Relaxed surfaces of CaNiAs (I41md)

Miller indices refer to the conventional cell with roughly a = 4.0 Å, c = 14.2 Å. A slab's termination, or an adsorbate's site, needn't be the most stable one. Unless it was free, the lattice is the bulk crystal's, which may come from another functional.

A (112) slab (6 As, 6 Ca and 6 Ni atoms), relaxed in RPBE with the first 10 atoms held:
18
Lattice="5.8577 0 0 0 7.6175 0 0 0 21.3344" pbc="T T F"
Ni 4.559 1.531 6.474
Ni 5.692 5.34 6.474
Ca 1.382 2.71 6.82
Ca 3.012 6.518 6.82
As 4.19 3.706 7.031
As 0.204 7.515 7.031
Ni 1.464 0.459 8.964
Ni 2.929 4.268 8.964
Ca 4.393 1.561 9.423
Ca 0 5.37 9.423
As 1.495 2.626 9.931
As 2.898 6.435 9.931
Ni 5.837 3.155 11.695
Ni 4.414 6.964 11.695
Ca 1.462 0.43 12.123
Ca 2.931 4.239 12.123
As 4.405 1.508 12.514
As 5.846 5.316 12.514

A (112) slab (6 As, 6 Ca and 6 Ni atoms), relaxed in RPBE with the first 10 atoms held:
18
Lattice="5.8577 0 0 0 7.6175 0 0 0 21.3344" pbc="T T F"
As 4.413 1.513 6.333
As 5.838 5.321 6.333
Ca 1.469 0.438 6.744
Ca 2.924 4.247 6.744
Ni 5.834 3.162 7.166
Ni 4.417 6.971 7.166
As 1.464 2.636 8.964
As 2.929 6.445 8.964
Ca 4.393 1.561 9.412
Ca 0 5.37 9.412
Ni 1.5 0.475 9.914
Ni 2.893 4.284 9.914
As 4.185 3.712 11.82
As 0.208 7.521 11.82
Ca 1.374 2.716 12.033
Ca 3.019 6.524 12.033
Ni 4.553 1.535 12.362
Ni 5.698 5.344 12.362

A (112) slab with H added as an adsorbate (6 As, 6 Ca, 1 H and 6 Ni atoms), relaxed in RPBE with the first 10 atoms held:
19
Lattice="5.8577 0 0 0 7.6175 0 0 0 21.3344" pbc="T T F"
As 4.413 1.513 6.333
As 5.838 5.321 6.333
Ca 1.469 0.438 6.744
Ca 2.924 4.247 6.744
Ni 5.834 3.162 7.166
Ni 4.417 6.971 7.166
As 1.464 2.636 8.964
As 2.929 6.445 8.964
Ca 4.393 1.561 9.412
Ca 0 5.37 9.412
Ni 1.48 0.466 9.943
Ni 2.914 4.28 9.856
As 4.314 3.798 11.702
As 0.068 7.54 11.762
Ca 1.463 2.76 12.081
Ca 2.934 6.446 12.105
Ni 4.545 1.626 12.352
Ni 0.063 5.333 12.438
H 1.386 4.9 13.181

A (112) slab with H added as an adsorbate (6 As, 6 Ca, 1 H and 6 Ni atoms), relaxed in RPBE with the first 10 atoms held:
19
Lattice="5.8577 0 0 0 7.6175 0 0 0 21.3344" pbc="T T F"
Ni 4.559 1.531 6.474
Ni 5.692 5.34 6.474
Ca 1.382 2.71 6.82
Ca 3.012 6.518 6.82
As 4.19 3.706 7.031
As 0.204 7.515 7.031
Ni 1.464 0.459 8.964
Ni 2.929 4.268 8.964
Ca 4.393 1.561 9.423
Ca 0 5.37 9.423
As 1.5 2.623 9.931
As 2.902 6.444 9.904
Ni 5.845 3.161 11.676
Ni 4.25 6.892 11.91
Ca 1.454 0.412 12.173
Ca 2.911 4.24 12.187
As 4.407 1.547 12.506
As 0.005 5.301 12.471
H 3.117 6.514 12.914
